Relaxed structures from a DFT study of these cases:
- an O vacancy with added H near the interface of amorphous HfO2 on amorphous In3GaZn2O8
- an O vacancy near the interface of amorphous HfO2 on amorphous In3GaZn2O8

They can include metastable forms and reference structures, such as a clean host or a free molecule. Learned potentials proposed many of the starting structures, and made any amorphous part.

A periodic cell (Ga10HHf40In30O159Zn20, charge +3), relaxed in r2SCAN:
260
Lattice="11 0 0 0 11 0 0 0 26.6804" pbc="T T T"
O 4.315 5.78 0.329
In 1.711 9.303 0.307
O 5.085 0.013 0.516
O 3.47 8.3 0.731
Ga 0.826 4.117 0.755
O 10.487 5.419 0.895
In 9.624 1.854 0.98
Zn 5.07 1.891 1.083
O 0.391 7.817 1.141
O 6.979 5.323 1.432
Zn 6.895 7.423 1.435
O 7.405 9.679 1.494
O 8.844 7.369 1.596
In 9.619 9.407 1.825
O 0.56 2.648 1.915
O 1.924 5.072 2.008
In 4.848 9.535 1.998
O 0.704 10.236 1.951
In 1.852 0.988 2.067
In 3.654 6.521 2.131
Zn 7.22 0.413 2.35
In 8.866 5.284 2.33
O 3.56 2.19 2.409
Ga 0.728 6.49 2.421
O 9.23 0.419 2.499
O 6.395 2.266 2.542
Zn 5.927 4.122 2.475
O 9.117 3.217 2.76
O 5.377 7.629 2.771
O 3.128 10.438 2.976
Zn 3.014 3.816 3.315
O 2.118 7.358 3.311
O 4.59 5.032 3.477
O 5.786 10.708 3.586
O 10.508 5.907 3.668
Zn 4.286 0.919 3.806
In 1.565 9.261 3.776
O 10.283 9.094 3.923
Zn 7.755 2.429 3.974
In 10.965 3.446 3.973
O 0.688 1.312 4.24
O 7.888 5.631 4.235
In 9.964 0.139 4.535
In 5.77 6.58 4.667
In 9.241 7.378 4.688
O 1.847 3.883 4.84
O 7.28 8.088 4.911
O 8.019 0.679 4.964
In 6.648 9.938 5.363
O 3.503 1.391 5.452
O 7.048 3.081 5.673
O 9.775 3.651 5.652
Ga 8.072 4.647 5.842
O 3.858 6.882 5.75
O 1.884 9.194 5.843
In 1.542 1.364 6.2
In 2.607 5.243 6.232
O 6.298 5.471 6.348
O 4.747 9.714 6.385
O 10.73 0.087 6.527
O 9.893 7.966 6.569
Ga 3.406 8.432 6.606
Ga 4.238 0.439 6.845
Zn 5.478 3.571 6.824
In 7.631 1.437 6.966
Zn 0.311 9.203 6.971
O 7.478 10.361 7.244
O 5.564 1.558 7.405
O 8.789 5.339 7.441
O 3.799 4.161 7.497
O 0.985 5.545 7.452
In 10.525 4 7.681
O 2.718 0.417 7.867
O 0.837 2.324 7.947
Ga 9.128 7.078 7.939
O 9.07 2.314 8.12
Zn 6.454 6.016 8.147
O 2.985 8.098 8.432
In 10.335 0.589 8.561
O 6.366 4.044 8.791
O 7.531 7.555 8.764
O 0.529 9.747 8.888
Zn 1.353 6.621 9.003
In 7.037 9.658 9.114
O 10.369 7.012 9.306
Zn 5.406 1.28 9.384
Zn 2.119 2.053 9.374
In 2.639 9.974 9.428
In 4.367 4.424 9.522
O 4.905 10.369 9.646
O 7.261 1.175 9.741
In 8.014 3.328 9.803
O 10.024 4.239 9.827
O 5.321 6.381 9.771
O 9.077 10.01 9.753
O 4.005 2.428 9.906
O 2.691 5.585 10.18
Ga 10.518 8.761 10.257
O 10.443 1.203 10.531
In 3.687 7.394 10.512
O 1.331 7.853 10.718
O 2.318 0.475 10.803
Ga 9.777 5.881 10.829
In 6.969 7.016 11.043
O 6.6 9.053 11.147
In 8.539 0.548 11.24
O 1.669 2.973 11.184
O 7.982 5.213 11.241
O 9.13 7.62 11.365
In 10.632 3.032 11.635
Ga 5.113 10.076 11.591
O 3.509 9.079 11.667
Zn 0.72 0.334 11.814
O 8.524 2.65 11.827
In 3.57 1.909 11.921
In 2.098 4.809 12.072
O 10.854 9.617 12.059
O 4.076 4.013 12.189
O 10.913 5.216 12.187
O 5.45 0.856 12.307
O 5.385 6.7 12.574
In 1.397 8.246 12.775
Zn 8.076 4.172 12.972
O 8.049 10.65 13.017
In 9.18 8.773 13.102
O 10.909 1.463 13.195
Ga 5.02 5.066 13.314
O 2.272 6.397 13.491
O 2.86 1.078 13.732
O 5.237 9.78 13.692
O 1.298 3.839 13.947
O 6.429 4.051 13.928
O 10.702 7.485 13.939
Zn 5.847 7.941 13.99
Hf 6.44 0.309 14.135
O 7.731 7.902 14.21
Zn 3.381 10.253 14.295
O 9.336 4.535 14.4
Hf 0.128 5.561 14.376
Zn 9.839 0.756 14.745
Hf 1.262 2.007 14.709
H 4.257 2.066 14.708
O 2.232 8.707 14.69
O 4.357 5.235 15.109
O 5.063 1.971 15.263
O 8.119 0.443 15.382
Hf 3.087 6.907 15.415
O 0.513 10.931 15.391
Zn 8.521 6.847 15.513
O 4.87 7.915 15.695
O 10.548 2.446 15.766
Hf 5.924 4.025 15.898
O 1.549 5.707 16.008
O 7.182 5.507 16.198
O 5.882 10.764 16.169
O 2.61 2.368 16.284
O 7.495 2.784 16.331
O 10.066 5.949 16.267
O 3.091 10.556 16.264
Hf 9.271 3.886 16.413
Hf 1.274 9.666 16.683
Hf 4.239 0.903 17
O 7.592 7.855 17.101
Hf 5.788 8.905 17.172
Hf 7.787 0.91 17.305
O 2.435 7.8 17.312
O 10.734 8.281 17.397
O 0.005 4.128 17.702
Hf 0.615 6.422 17.714
O 9.454 10.663 17.68
Hf 1.848 3.333 17.882
O 5.604 4.381 18.042
O 8.504 4.646 18.221
Hf 7.033 6.03 18.18
O 5.945 1.336 18.302
O 9.209 2.065 18.273
Hf 8.987 8.798 18.396
O 4.451 10.018 18.437
O 1.296 10.672 18.448
O 5.285 7.394 18.456
O 7.186 10.011 18.515
O 3.45 2.066 18.628
O 2.149 5.118 18.767
O 0.926 2.084 19.122
Hf 10.463 0.561 19.243
Hf 3.55 8.176 19.409
Hf 5.248 2.972 19.525
Hf 9.924 3.688 19.495
O 10.632 5.927 19.528
O 8.227 7.149 19.482
O 1.48 7.736 19.769
O 9.98 9.48 20.025
Hf 5.896 10.676 20.044
Hf 2.49 0.744 20.075
O 6.895 2.76 20.476
O 4.566 1.122 20.68
O 9.821 1.939 20.715
O 8.659 4.593 20.748
Hf 1.482 5.777 20.673
O 3.615 6.602 20.654
O 2.716 9.771 20.715
O 5.05 9.061 20.87
O 0.651 0.211 20.998
O 0.428 4 21.028
O 4.358 3.826 21.114
Hf 9.253 6.425 21.157
Hf 0.697 9.105 21.224
O 7.328 10.742 21.363
O 2.312 1.987 21.683
O 0.077 7.021 21.902
Hf 0.304 2.164 22.115
Hf 7.495 3.647 22.135
O 8.029 7.702 22.11
O 6.37 5.344 22.349
Hf 4.347 5.598 22.308
O 2.215 5.672 22.547
Hf 3.892 9.201 22.62
Hf 4.152 2.208 22.678
Hf 8.216 9.619 22.675
O 1.965 8.61 22.821
O 10.229 9.454 22.805
O 4.204 0.101 23.096
O 8.78 5.381 23.097
O 6.193 2.424 23.233
O 8.932 2.661 23.287
O 4.807 7.456 23.273
O 4.014 4.085 23.625
O 0.612 0.711 23.737
O 0.46 3.29 23.818
Hf 7.225 6.694 23.835
Hf 1.318 6.923 23.855
O 8.633 10.992 24.247
O 7.265 8.749 24.258
O 3.22 1.879 24.559
Hf 9.748 4.228 24.561
Hf 7.531 1.743 24.703
Hf 10.507 10.287 24.724
O 3.742 9.255 24.847
O 6.13 0.253 24.925
O 10.896 5.955 24.9
O 5.718 5.83 24.981
O 2.802 6.345 25.021
Hf 4.125 0.166 25.285
Hf 1.182 1.921 25.299
O 0.586 8.54 25.255
O 8.023 3.578 25.461
O 8.363 6.368 25.503
Hf 3.857 4.344 25.615
Hf 4.46 7.434 25.631
Hf 7.265 9.945 26.11
O 10.857 0.589 26.227
O 10.585 3.14 26.195
O 9.277 9.201 26.231
O 2.157 3.555 26.287
Zn 6.747 4.741 26.302
O 5.288 3.172 26.353
Hf 10.006 7.157 26.373
O 2.394 0.356 26.525
O 6.056 8.304 26.54
O 7.937 1.012 26.639

A periodic cell (Ga10HHf40In30O159Zn20, charge +3), relaxed in r2SCAN:
260
Lattice="11 0 0 0 11 0 0 0 26.6804" pbc="T T T"
O 4.318 5.765 0.337
In 1.707 9.291 0.306
O 5.073 0.007 0.521
O 3.466 8.289 0.736
Ga 0.827 4.107 0.755
O 10.489 5.412 0.901
In 9.621 1.849 0.979
Zn 5.065 1.886 1.082
O 0.386 7.812 1.143
O 6.975 5.317 1.438
Zn 6.893 7.419 1.435
O 7.402 9.669 1.491
O 8.842 7.362 1.599
In 9.617 9.403 1.825
O 0.556 2.641 1.917
O 1.923 5.063 2.011
In 4.843 9.53 2.002
O 0.703 10.231 1.95
In 1.851 0.983 2.065
In 3.651 6.514 2.134
Zn 7.218 0.41 2.337
In 8.862 5.282 2.334
O 3.556 2.188 2.407
Ga 0.724 6.482 2.42
O 9.227 0.415 2.501
O 6.389 2.264 2.542
Zn 5.919 4.121 2.482
O 9.115 3.215 2.765
O 5.375 7.624 2.773
O 3.127 10.435 2.983
Zn 3.01 3.808 3.324
O 2.113 7.351 3.315
O 4.584 5.029 3.489
O 5.789 10.707 3.584
O 10.505 5.905 3.672
Zn 4.288 0.918 3.803
In 1.56 9.256 3.774
O 10.281 9.097 3.923
Zn 7.747 2.429 3.973
In 10.96 3.449 3.976
O 0.686 1.318 4.245
O 7.884 5.639 4.238
In 9.965 0.142 4.54
In 5.77 6.586 4.67
In 9.241 7.382 4.689
O 1.842 3.884 4.85
O 7.279 8.094 4.919
O 8.019 0.686 4.966
O 3.512 1.422 5.444
In 6.65 9.945 5.367
O 7.046 3.093 5.673
O 9.773 3.666 5.659
Ga 8.071 4.659 5.847
O 3.86 6.899 5.755
O 1.876 9.204 5.841
In 1.544 1.39 6.2
In 2.609 5.257 6.229
O 6.296 5.486 6.359
O 4.744 9.739 6.38
O 10.725 0.11 6.539
O 9.885 7.992 6.566
Ga 3.405 8.455 6.598
Ga 4.247 0.47 6.836
Zn 5.479 3.588 6.826
In 7.635 1.449 6.963
Zn 0.306 9.225 6.977
O 7.471 10.377 7.25
O 5.569 1.58 7.423
O 8.787 5.367 7.441
O 0.987 5.566 7.447
O 3.798 4.174 7.499
In 10.526 4.022 7.68
O 2.725 0.447 7.85
Ga 9.111 7.113 7.936
O 0.838 2.348 7.952
O 9.065 2.33 8.126
Zn 6.455 6.045 8.156
O 2.988 8.132 8.428
In 10.34 0.608 8.582
O 6.368 4.067 8.795
O 7.522 7.596 8.775
O 0.536 9.763 8.893
Zn 1.338 6.638 8.999
In 7.043 9.72 9.14
O 10.358 7.043 9.296
Zn 5.401 1.315 9.405
Zn 2.125 2.085 9.378
In 2.645 10.018 9.416
In 4.372 4.445 9.521
O 4.893 10.407 9.684
O 7.258 1.166 9.761
In 8.019 3.342 9.789
O 10.029 4.266 9.824
O 5.327 6.405 9.79
O 9.088 10.038 9.772
O 4.008 2.461 9.944
O 2.697 5.602 10.169
Ga 10.527 8.79 10.274
In 3.674 7.432 10.467
O 10.434 1.223 10.55
O 1.314 7.832 10.723
O 2.297 0.518 10.768
Ga 9.795 5.927 10.812
In 6.982 7.078 11.044
O 1.663 3 11.186
O 7.995 5.274 11.212
O 6.603 9.109 11.172
In 8.538 0.574 11.283
O 9.152 7.667 11.378
In 10.624 3.051 11.625
Ga 5.102 10.116 11.632
O 3.488 9.091 11.661
O 8.488 2.705 11.819
Zn 0.748 0.375 11.868
In 3.532 1.92 11.961
In 2.082 4.837 12.054
O 10.897 9.644 12.078
O 4.07 4.033 12.223
O 10.905 5.242 12.186
O 5.435 0.935 12.368
O 5.448 6.728 12.61
In 1.441 8.263 12.773
Zn 8.188 4.303 12.912
In 9.213 8.822 13.125
O 8.066 10.706 13.074
O 10.84 1.512 13.197
H 6.085 3.151 13.281
Ga 4.906 5.168 13.342
O 2.362 6.412 13.484
O 2.645 0.948 13.614
O 6.393 3.945 13.749
O 5.197 9.813 13.665
O 1.287 3.861 13.931
O 10.747 7.498 13.927
Zn 5.88 8.012 13.999
Hf 6.383 0.354 14.238
O 7.762 7.903 14.194
Zn 3.355 10.266 14.303
O 9.314 4.608 14.397
Hf 0.141 5.585 14.385
Zn 9.787 0.775 14.727
Hf 1.243 2.022 14.699
O 2.224 8.7 14.737
O 4.418 5.222 15.137
O 5.242 1.981 15.326
O 8.088 0.433 15.438
Hf 3.105 6.923 15.446
O 0.457 10.937 15.41
Zn 8.498 6.802 15.489
O 10.524 2.468 15.743
O 4.887 7.902 15.687
Hf 5.875 3.905 15.989
O 1.559 5.717 16.007
O 7.173 5.421 16.142
O 5.816 10.661 16.145
O 2.604 2.431 16.242
O 10.077 5.964 16.271
O 3.067 10.622 16.261
O 7.56 2.796 16.355
Hf 9.276 3.915 16.415
Hf 1.276 9.682 16.664
Hf 4.268 1.008 16.862
O 7.599 7.8 17.092
Hf 5.781 8.873 17.196
Hf 7.804 0.922 17.345
O 2.463 7.785 17.333
O 10.753 8.28 17.4
O 0.009 4.122 17.705
Hf 0.629 6.421 17.727
O 9.448 10.647 17.708
Hf 1.854 3.325 17.883
O 5.575 4.292 17.995
Hf 7.038 6.016 18.145
O 8.503 4.633 18.233
O 5.935 1.295 18.273
O 9.226 2.047 18.305
O 5.291 7.295 18.446
Hf 8.996 8.771 18.39
O 4.458 9.888 18.472
O 7.182 9.967 18.505
O 1.291 10.651 18.457
O 3.451 2.041 18.585
O 2.157 5.109 18.765
O 0.93 2.063 19.116
Hf 10.47 0.537 19.259
Hf 3.552 8.125 19.398
Hf 5.238 2.906 19.54
Hf 9.939 3.67 19.503
O 10.633 5.911 19.532
O 8.217 7.12 19.472
O 1.48 7.706 19.764
Hf 2.498 0.702 20.034
O 9.982 9.436 20.029
Hf 5.882 10.607 20.033
O 6.907 2.742 20.459
O 4.574 1.084 20.652
O 9.84 1.919 20.735
Hf 1.485 5.756 20.683
O 3.61 6.555 20.665
O 2.725 9.736 20.71
O 8.679 4.568 20.762
O 5.064 9.006 20.902
O 0.665 0.179 20.996
O 0.452 3.974 21.021
O 4.368 3.789 21.118
Hf 9.249 6.411 21.152
Hf 0.702 9.078 21.223
O 7.331 10.712 21.336
O 2.331 1.951 21.655
O 0.075 6.998 21.905
Hf 0.337 2.136 22.108
Hf 7.489 3.628 22.13
O 8.027 7.687 22.108
O 6.369 5.327 22.346
Hf 4.347 5.574 22.316
O 2.211 5.648 22.561
Hf 3.89 9.178 22.622
Hf 4.149 2.181 22.68
Hf 8.213 9.606 22.668
O 1.962 8.585 22.822
O 10.226 9.441 22.803
O 4.21 0.079 23.091
O 8.773 5.368 23.104
O 6.188 2.403 23.227
O 8.907 2.65 23.299
O 4.796 7.429 23.288
O 4.009 4.058 23.629
O 0.619 0.69 23.737
O 0.453 3.265 23.812
Hf 7.221 6.681 23.835
Hf 1.315 6.903 23.861
O 8.625 10.98 24.247
O 7.258 8.737 24.252
O 3.212 1.853 24.553
Hf 9.742 4.208 24.558
Hf 7.521 1.735 24.709
Hf 10.501 10.273 24.719
O 6.124 0.239 24.93
O 10.889 5.938 24.903
O 3.735 9.238 24.851
O 5.714 5.81 24.982
O 2.796 6.326 25.034
Hf 4.121 0.148 25.287
Hf 1.178 1.905 25.301
O 0.58 8.525 25.256
O 8.027 3.563 25.481
O 8.354 6.365 25.508
Hf 3.858 4.331 25.618
Hf 4.457 7.418 25.634
Hf 7.265 9.93 26.105
O 10.848 0.578 26.223
O 10.589 3.132 26.196
O 9.274 9.189 26.23
O 5.291 3.154 26.343
O 2.159 3.536 26.29
Zn 6.749 4.733 26.307
Hf 10.002 7.146 26.374
O 2.387 0.345 26.526
O 6.053 8.292 26.536
O 7.932 0.997 26.644

A periodic cell (Ga10HHf40In30O159Zn20, charge +3), relaxed in r2SCAN:
260
Lattice="11 0 0 0 11 0 0 0 26.6804" pbc="T T T"
O 4.317 5.756 0.335
In 1.709 9.285 0.309
O 5.074 10.998 0.522
O 3.469 8.281 0.734
Ga 0.828 4.1 0.756
O 10.488 5.402 0.899
In 9.622 1.841 0.98
Zn 5.059 1.877 1.086
O 0.387 7.803 1.143
O 6.974 5.308 1.434
Zn 6.891 7.41 1.436
O 7.402 9.662 1.491
O 8.841 7.354 1.594
In 9.615 9.394 1.825
O 0.551 2.635 1.916
O 0.7 10.223 1.95
O 1.921 5.055 2.014
In 4.84 9.523 2.004
In 1.844 0.978 2.079
In 3.649 6.505 2.132
Zn 7.216 0.401 2.341
In 8.86 5.275 2.334
O 3.551 2.182 2.412
Ga 0.723 6.474 2.422
O 9.226 0.407 2.499
O 6.389 2.257 2.538
Zn 5.917 4.114 2.481
O 9.111 3.209 2.764
O 5.372 7.616 2.771
O 3.123 10.427 2.983
Zn 3.009 3.801 3.336
O 2.113 7.345 3.312
O 4.581 5.023 3.487
O 5.785 10.699 3.583
O 10.502 5.898 3.672
Zn 4.285 0.909 3.807
In 1.555 9.248 3.775
O 10.274 9.09 3.922
Zn 7.742 2.426 3.974
In 10.954 3.448 3.979
O 0.684 1.313 4.238
O 7.879 5.635 4.235
In 9.96 0.139 4.537
In 5.76 6.582 4.672
In 9.233 7.376 4.691
O 1.836 3.876 4.859
O 7.27 8.089 4.92
O 8.013 0.681 4.963
O 3.506 1.419 5.443
In 6.644 9.941 5.371
O 7.033 3.089 5.67
O 9.762 3.656 5.659
Ga 8.059 4.654 5.845
O 3.849 6.895 5.755
O 1.866 9.2 5.84
In 1.537 1.397 6.197
In 2.599 5.253 6.242
O 6.286 5.478 6.355
O 4.735 9.735 6.376
O 10.715 0.119 6.532
O 9.873 7.995 6.566
Ga 3.394 8.452 6.598
Ga 4.236 0.464 6.838
Zn 5.468 3.584 6.841
In 7.627 1.451 6.96
Zn 0.292 9.233 6.969
O 7.466 10.379 7.252
O 5.561 1.573 7.42
O 8.777 5.369 7.432
O 0.967 5.57 7.444
O 3.789 4.179 7.514
In 10.509 4.024 7.684
O 2.708 0.443 7.844
Ga 9.102 7.112 7.935
O 0.826 2.351 7.951
O 9.047 2.335 8.132
Zn 6.44 6.04 8.151
O 2.968 8.134 8.425
In 10.326 0.621 8.577
O 6.356 4.067 8.802
O 7.51 7.594 8.77
O 0.509 9.777 8.88
Zn 1.32 6.65 8.995
In 7.031 9.714 9.139
O 10.342 7.044 9.3
Zn 5.391 1.299 9.401
Zn 2.11 2.088 9.379
In 2.614 10.016 9.411
In 4.359 4.445 9.546
O 4.88 10.384 9.659
O 7.244 1.174 9.777
In 8 3.345 9.811
O 10.009 4.271 9.826
O 5.311 6.41 9.772
O 9.069 10.047 9.777
O 3.995 2.448 9.918
O 2.672 5.626 10.158
Ga 10.506 8.798 10.266
O 10.431 1.238 10.546
In 3.669 7.438 10.468
O 1.294 7.886 10.71
O 2.298 0.517 10.773
Ga 9.765 5.923 10.822
In 6.964 7.068 11.034
O 1.661 3.016 11.187
O 7.973 5.262 11.234
O 6.592 9.106 11.176
In 8.538 0.579 11.286
O 9.127 7.667 11.373
In 10.621 3.074 11.629
Ga 5.077 10.102 11.606
O 3.474 9.089 11.671
O 8.508 2.699 11.834
Zn 0.738 0.392 11.85
In 3.549 1.948 11.947
O 4.081 4.07 12.131
In 2.091 4.86 12.051
O 10.85 9.675 12.072
O 10.907 5.264 12.176
O 5.402 0.886 12.324
O 5.4 6.743 12.571
In 1.407 8.314 12.759
Zn 8.084 4.242 12.963
In 9.171 8.822 13.111
O 8.041 10.715 13.088
O 10.873 1.53 13.201
Ga 5.042 5.096 13.261
O 2.251 6.451 13.477
O 2.681 1.004 13.627
O 5.183 9.817 13.69
O 1.303 3.896 13.928
O 6.433 4.076 13.913
O 10.71 7.551 13.933
Zn 5.849 8 13.978
Hf 6.348 0.382 14.17
O 7.729 7.933 14.216
Zn 3.346 10.302 14.295
O 9.331 4.647 14.394
Hf 0.149 5.643 14.35
Zn 9.84 0.778 14.719
Hf 1.274 2.071 14.695
O 2.214 8.739 14.723
O 4.327 5.251 15.053
O 8.079 0.69 15.384
O 5.272 1.985 15.373
Hf 3.083 6.942 15.401
O 0.48 10.962 15.422
H 7.745 2.264 15.532
Zn 8.463 6.795 15.482
O 10.542 2.503 15.744
O 4.876 7.9 15.685
Hf 5.775 4.019 15.839
O 1.55 5.752 15.998
O 7.121 5.487 16.199
O 5.922 10.665 16.164
O 2.628 2.458 16.252
O 7.59 2.876 16.29
O 10.089 6.005 16.282
O 3.108 10.632 16.266
Hf 9.38 4.008 16.413
Hf 1.304 9.691 16.66
Hf 4.318 1.004 16.885
O 7.604 7.815 17.108
Hf 5.79 8.852 17.182
O 2.479 7.798 17.325
Hf 7.806 0.795 17.395
O 10.785 8.287 17.413
O 0.035 4.122 17.721
Hf 0.674 6.446 17.743
O 9.463 10.594 17.661
Hf 1.882 3.314 17.904
O 5.587 4.285 17.995
O 8.509 4.581 18.213
Hf 7.014 5.969 18.161
O 5.972 1.282 18.306
O 9.176 1.973 18.332
Hf 9.015 8.717 18.393
O 5.297 7.29 18.451
O 4.487 9.888 18.47
O 7.216 9.969 18.53
O 1.305 10.643 18.458
O 3.469 2.028 18.594
O 2.182 5.109 18.768
O 0.926 2.046 19.106
Hf 10.476 0.502 19.256
Hf 3.569 8.12 19.4
Hf 5.257 2.917 19.532
Hf 9.937 3.633 19.503
O 10.643 5.907 19.529
O 8.232 7.089 19.473
O 1.488 7.693 19.752
Hf 2.507 0.69 20.04
O 9.989 9.439 20.024
Hf 5.887 10.604 20.05
O 6.913 2.742 20.47
O 4.58 1.075 20.661
O 9.853 1.894 20.734
Hf 1.491 5.742 20.684
O 3.614 6.556 20.673
O 2.733 9.724 20.708
O 8.691 4.545 20.756
O 5.071 8.996 20.905
O 0.674 0.165 20.994
O 0.455 3.959 21.01
O 4.371 3.785 21.114
Hf 9.26 6.389 21.152
Hf 0.712 9.065 21.224
O 7.336 10.707 21.352
O 2.334 1.943 21.654
O 0.085 6.989 21.901
Hf 0.342 2.122 22.112
Hf 7.496 3.622 22.138
O 8.043 7.673 22.107
O 6.375 5.321 22.343
Hf 4.352 5.563 22.317
O 2.214 5.633 22.561
Hf 3.897 9.166 22.627
Hf 4.157 2.171 22.678
Hf 8.224 9.591 22.669
O 1.969 8.574 22.82
O 10.239 9.43 22.801
O 4.213 0.069 23.092
O 8.778 5.351 23.098
O 6.194 2.394 23.229
O 8.919 2.635 23.298
O 4.805 7.419 23.291
O 4.015 4.048 23.628
O 0.627 0.68 23.737
O 0.461 3.256 23.811
Hf 7.225 6.671 23.834
Hf 1.32 6.892 23.862
O 7.266 8.725 24.249
O 8.634 10.966 24.245
O 3.218 1.845 24.552
Hf 9.749 4.197 24.558
Hf 7.529 1.72 24.707
Hf 10.509 10.262 24.721
O 6.13 0.227 24.929
O 10.894 5.926 24.902
O 3.741 9.228 24.85
O 5.719 5.798 24.982
O 2.802 6.316 25.03
Hf 4.125 0.139 25.288
Hf 1.185 1.894 25.304
O 0.586 8.514 25.255
O 8.029 3.553 25.473
O 8.361 6.352 25.502
Hf 3.86 4.32 25.617
Hf 4.462 7.407 25.635
Hf 7.27 9.92 26.105
O 10.852 0.568 26.222
O 10.591 3.121 26.194
O 9.279 9.179 26.229
O 5.29 3.145 26.348
O 2.161 3.528 26.29
Zn 6.751 4.717 26.307
Hf 10.006 7.135 26.374
O 2.389 0.335 26.523
O 6.059 8.281 26.533
O 7.939 0.987 26.64
